Relaxed structures: LaFeCN

Films of LaFeCN with (100) faces were cut to different thicknesses. Each has the bulk's composition, and bare surfaces. Indices refer to the conventional cell of the ordered crystal (P4/nmm). The in-plane lattice was held at the bulk's, and all atoms relaxed.

The (100) surface of LaFeCN (P4/nmm), 3.6 Å film, relaxed in r2SCAN:
8
Lattice="3.6162 0 0 0 7.4552 0 0 0 14.7988" pbc="T T F"
La 1.808 2.488 6.363
Fe 0 7.176 6.642
N 1.808 4.956 6.854
C 1.808 6.357 6.875
C 0 1.098 7.924
N 0 2.5 7.945
Fe 1.808 0.279 8.157
La 0 4.967 8.435

The (100) surface of LaFeCN (P4/nmm), 3.6 Å film, relaxed in PBEsol:
8
Lattice="3.5981 0 0 0 7.3416 0 0 0 14.7988" pbc="T T F"
La 1.799 2.442 6.386
Fe 0 7.081 6.637
N 1.799 4.859 6.821
C 1.799 6.253 6.843
C 0 1.088 7.956
N 0 2.482 7.978
Fe 1.799 0.26 8.162
La 0 4.899 8.412

The (100) surface of LaFeCN (P4/nmm), 3.6 Å film, relaxed in r2SCAN+rVV10:
8
Lattice="3.608 0 0 0 7.4261 0 0 0 14.7988" pbc="T T F"
La 1.804 2.479 6.359
Fe 0 7.152 6.636
N 1.804 4.933 6.848
C 1.804 6.333 6.871
C 0 1.093 7.928
N 0 2.493 7.951
Fe 1.804 0.275 8.163
La 0 4.947 8.44

The (100) surface of LaFeCN (P4/nmm), 5.4 Å film, spin-polarized, relaxed in r2SCAN:
12
Lattice="3.6162 0 0 0 7.4552 0 0 0 16.5976" pbc="T T F"
N 1.808 4.996 6.43
La 1.808 2.549 6.462
C 1.808 6.298 6.662
Fe 0 7.318 6.667
Fe 1.808 0.04 8.299
C 0 1.2 8.299
N 0 2.591 8.299
La 0 4.978 8.299
C 1.808 6.298 9.935
Fe 0 7.318 9.931
La 1.808 2.549 10.135
N 1.808 4.996 10.168

The (100) surface of LaFeCN (P4/nmm), 5.4 Å film, spin-polarized, relaxed in PBEsol:
12
Lattice="3.5981 0 0 0 7.3416 0 0 0 16.5976" pbc="T T F"
La 1.799 2.474 6.479
N 1.799 4.956 6.457
C 1.799 6.264 6.683
Fe 0 7.225 6.694
Fe 1.799 0.064 8.299
C 0 1.056 8.299
N 0 2.477 8.299
La 0 4.917 8.299
C 1.799 6.264 9.914
Fe 0 7.225 9.904
La 1.799 2.474 10.118
N 1.799 4.956 10.141

The (100) surface of LaFeCN (P4/nmm), 5.4 Å film, spin-polarized, relaxed in r2SCAN+rVV10:
12
Lattice="3.608 0 0 0 7.4261 0 0 0 16.5976" pbc="T T F"
N 1.804 4.975 6.429
La 1.804 2.535 6.461
C 1.804 6.278 6.66
Fe 0 7.291 6.664
Fe 1.804 0.042 8.299
C 0 1.191 8.299
N 0 2.581 8.299
La 0 4.96 8.299
C 1.804 6.278 9.938
Fe 0 7.291 9.933
La 1.804 2.535 10.137
N 1.804 4.975 10.168

The (100) surface of LaFeCN (P4/nmm), 7.2 Å film, relaxed in r2SCAN:
16
Lattice="3.6162 0 0 0 7.4552 0 0 0 18.3965" pbc="T T F"
La 1.808 2.443 6.383
N 1.808 4.989 6.521
Fe 0 7.229 6.701
C 1.808 6.314 6.785
N 0 2.42 8.098
C 0 0.959 8.242
La 0 4.983 8.351
Fe 1.808 7.401 8.371
Fe 0 0.054 10.025
La 1.808 2.472 10.045
C 1.808 6.496 10.155
N 1.808 5.035 10.298
C 0 1.141 11.611
Fe 1.808 0.226 11.695
N 0 2.466 11.876
La 0 5.012 12.013

The (100) surface of LaFeCN (P4/nmm), 7.2 Å film, relaxed in PBEsol:
16
Lattice="3.5981 0 0 0 7.3416 0 0 0 18.3965" pbc="T T F"
La 1.799 2.38 6.41
N 1.799 4.892 6.52
Fe 0 7.12 6.706
C 1.799 6.216 6.768
N 0 2.39 8.125
C 0 0.949 8.251
La 0 4.896 8.345
Fe 1.799 7.3 8.366
Fe 0 0.042 10.03
La 1.799 2.445 10.051
C 1.799 6.393 10.146
N 1.799 4.952 10.272
C 0 1.125 11.629
Fe 1.799 0.221 11.69
N 0 2.45 11.877
La 0 4.962 11.987

The (100) surface of LaFeCN (P4/nmm), 7.2 Å film, relaxed in r2SCAN+rVV10:
16
Lattice="3.608 0 0 0 7.4261 0 0 0 18.3965" pbc="T T F"
La 1.804 2.431 6.384
N 1.804 4.966 6.52
Fe 0 7.201 6.697
C 1.804 6.291 6.781
N 0 2.416 8.102
C 0 0.955 8.243
La 0 4.963 8.354
Fe 1.804 7.375 8.371
Fe 0 0.051 10.026
La 1.804 2.463 10.042
C 1.804 6.471 10.154
N 1.804 5.01 10.294
C 0 1.135 11.615
Fe 1.804 0.225 11.699
N 0 2.46 11.876
La 0 4.996 12.012

The (100) surface of LaFeCN (P4/nmm), 9.0 Å film, relaxed in r2SCAN:
20
Lattice="3.6162 0 0 0 7.4552 0 0 0 20.1953" pbc="T T F"
La 1.808 2.459 6.418
N 1.808 5.082 6.465
Fe 0 7.316 6.71
C 1.808 6.394 6.759
N 0 2.47 8.148
C 0 1.004 8.286
La 0 5.022 8.288
Fe 1.808 0.009 8.376
Fe 0 0.073 10.098
La 1.808 2.436 10.098
N 1.808 5.013 10.098
C 1.808 6.464 10.098
Fe 1.808 0.009 11.819
C 0 1.004 11.909
La 0 5.022 11.907
N 0 2.47 12.047
C 1.808 6.394 13.437
Fe 0 7.316 13.486
N 1.808 5.082 13.731
La 1.808 2.459 13.778

The (100) surface of LaFeCN (P4/nmm), 9.0 Å film, relaxed in PBEsol:
20
Lattice="3.5981 0 0 0 7.3416 0 0 0 20.1953" pbc="T T F"
La 1.799 2.42 6.441
N 1.799 4.977 6.474
C 1.799 6.292 6.749
Fe 0 7.203 6.716
N 0 2.44 8.167
C 0 0.993 8.293
La 0 4.946 8.296
Fe 1.799 0.02 8.375
Fe 0 0.071 10.098
La 1.799 2.413 10.098
N 1.799 4.94 10.098
C 1.799 6.372 10.098
Fe 1.799 0.02 11.821
C 0 0.993 11.903
La 0 4.946 11.899
N 0 2.44 12.028
C 1.799 6.292 13.447
Fe 0 7.203 13.479
N 1.799 4.977 13.721
La 1.799 2.42 13.754

The (100) surface of LaFeCN (P4/nmm), 9.0 Å film, relaxed in r2SCAN+rVV10:
20
Lattice="3.608 0 0 0 7.4261 0 0 0 20.1953" pbc="T T F"
La 1.804 2.453 6.419
N 1.804 5.056 6.466
Fe 0 7.286 6.707
C 1.804 6.37 6.756
N 0 2.465 8.153
C 0 0.999 8.288
La 0 5.003 8.293
Fe 1.804 0.01 8.376
Fe 0 0.071 10.098
La 1.804 2.427 10.098
N 1.804 4.988 10.098
C 1.804 6.44 10.098
Fe 1.804 0.01 11.819
C 0 0.999 11.907
La 0 5.003 11.903
N 0 2.465 12.042
C 1.804 6.37 13.439
Fe 0 7.286 13.488
N 1.804 5.056 13.73
La 1.804 2.453 13.776
